Relaxed point defects in W5Mo3Na16O32 (P-43m)

Each is one defect in a periodic cell, named by the atoms that it adds and removes. Nearby atoms may have rearranged, and its site needn't be the most stable one. Unless it was free, the lattice is the bulk crystal's, which may come from another functional.

One interstitial Na atom (Mo3Na17O32W5, net moment 1 μB), relaxed in r2SCAN with the lattice free:
57
Lattice="9.1133 -0.029 0.011 -0.0296 9.1934 -0.0618 0.0117 -0.062 9.1876" pbc="T T T"
O 8.127 1.002 1.017
O 5.561 3.597 0.978
O 3.502 5.644 0.991
O 1.055 8.161 0.981
Na 5.698 1.135 1.105
Na 7.922 3.38 1.069
Na 1.132 5.764 1.08
O 3.253 1.314 1.189
O 1.18 3.37 1.157
O 7.892 5.796 1.178
O 5.843 7.871 1.175
Na 3.467 8.118 1.198
W 2.212 2.342 2.203
W 6.856 6.834 2.2
O 1.203 1.305 3.243
O 3.232 3.385 3.237
O 5.802 5.803 3.231
O 5.609 1.178 3.282
Na 5.63 3.436 3.3
Na 3.316 5.715 3.324
O 7.857 7.85 3.267
Na 7.923 1.088 3.433
Na 1.244 8.116 3.412
O 8.047 3.566 3.54
O 0.965 5.654 3.529
O 3.671 8.214 3.637
Mo 4.548 0.455 4.554
Mo 9.047 4.605 4.561
Na 5.142 6.988 4.962
O 3.287 1.175 5.632
O 5.623 2.699 5.631
Na 3.283 3.426 5.63
O 0.957 3.633 5.583
O 7.975 5.623 5.583
Na 1.136 1.116 5.706
Na 8.052 7.983 5.694
O 5.753 8.947 5.725
O 8.077 1.056 5.846
O 3.448 5.796 5.807
O 1.289 7.797 5.801
Na 6.023 4.738 6.214
W 6.74 1.832 6.751
W 2.335 6.797 6.828
O 7.57 3.19 7.589
O 1.302 5.753 7.845
O 3.321 7.845 7.87
Na 3.456 1.078 7.957
Na 1.11 3.345 7.957
Na 8.055 5.714 8.023
Na 5.724 7.982 8.023
O 1.068 0.979 8.149
O 5.845 1.054 8.094
O 3.58 3.566 8.079
O 8.131 8.047 8.104
O 5.609 5.622 8.171
W 0.035 9.124 9.124
Mo 4.558 4.57 9.161
